Relaxed point defects in GaBF4 (Pnma)

Each is one defect in a periodic cell, named by the atoms that it adds and removes. Nearby atoms may have rearranged, and its site needn't be the most stable one. Unless it was free, the lattice is the bulk crystal's, which may come from another functional.

One Ga vacancy (B16F64Ga15, net moment 1 μB), relaxed in r2SCAN:
95
Lattice="-8.6982 0 7.099 8.6982 0 7.099 0 10.867 -21.297" pbc="T T T"
F -0.758 10.613 -19.781
Ga 2.639 9.668 -16.521
Ga -1.536 9.267 -15.625
F 2.701 9.499 -13.952
F -5.859 9.759 -13.812
F -3.613 9.283 -13.742
F 4.951 9.554 -13.444
B -4.741 9.589 -13.008
B 3.662 9.529 -12.93
F -0.89 8.525 -12.762
F -1.327 10.79 -12.661
F -4.473 10.851 -12.318
F 3.496 8.369 -12.134
F 3.439 10.666 -12.127
F -4.994 8.619 -12.042
B 8.047 9.447 -11.915
B -0.9 9.623 -11.898
F 0.36 9.856 -11.397
F -8.134 9.374 -11.262
F 6.981 9.432 -10.976
F -1.849 9.429 -10.896
F 1.676 6.929 -10.39
F -0.575 6.818 -9.913
B 0.705 6.884 -9.373
F 5.211 7.836 -9.211
Ga 2.649 9.665 -9.189
F -3.702 8.028 -9.097
F 0.939 5.759 -8.562
F -7.762 7.824 -8.56
F 0.83 8.048 -8.582
B 4.983 6.743 -8.35
B -3.72 6.839 -8.351
Ga -1.731 9.575 -8.354
F -4.94 6.688 -7.706
F 3.765 6.89 -7.702
F 6.043 6.688 -7.414
F -2.662 6.893 -7.411
Ga -6.97 6.778 -5.772
Ga 1.727 6.806 -5.766
F -0.896 5.059 -5.666
F -0.809 8.32 -5.657
F 3.494 5.215 -5.034
F -4.986 4.96 -4.943
Ga 5.983 6.738 -4.902
Ga -2.715 6.846 -4.896
B -0.902 3.959 -4.804
F 0.359 3.726 -4.309
F -1.848 4.152 -3.799
F 1.678 6.655 -3.288
F -0.574 6.763 -2.814
Ga -6.059 3.919 -2.32
B 0.705 6.699 -2.272
Ga 2.653 3.917 -2.081
F 5.21 5.75 -2.116
F -3.697 5.557 -2.001
F 0.83 5.535 -1.481
F 0.801 2.512 -1.446
Ga 7.162 4.321 -1.428
Ga -1.729 4.006 -1.257
F -2.666 1.359 -0.341
F -5.998 4.084 0.247
F 2.827 3.825 0.394
F 5.075 4.289 0.443
F -3.748 4.033 0.754
B 3.953 3.988 1.188
B -5.037 4.055 1.268
F -0.804 5.264 1.443
F 7.365 2.794 1.531
F -0.757 2.971 1.516
F 4.221 2.726 1.875
F -5.257 2.918 2.072
Ga -2.428 1.359 2.254
B -0.65 4.137 2.284
F 0.564 4.207 2.941
F -1.718 4.154 3.22
F -7.072 1.36 3.865
F 1.697 1.358 3.929
F -0.598 1.359 4.195
F 8.05 1.361 4.308
B 0.641 1.359 4.83
B -8.081 1.36 4.862
F 5.107 0.211 5.011
F 5.106 2.505 5.011
F -3.333 0.212 5.126
F -3.321 2.498 5.125
F 0.74 0.209 5.654
F 0.741 2.51 5.653
B -3.695 1.357 5.81
B 4.98 1.358 5.823
F -5.02 1.364 6.143
F 3.744 1.358 6.449
F -2.897 1.353 7.078
Ga 1.663 1.36 8.514
Ga -2.899 1.357 9.043
F 0.8 0.207 12.751
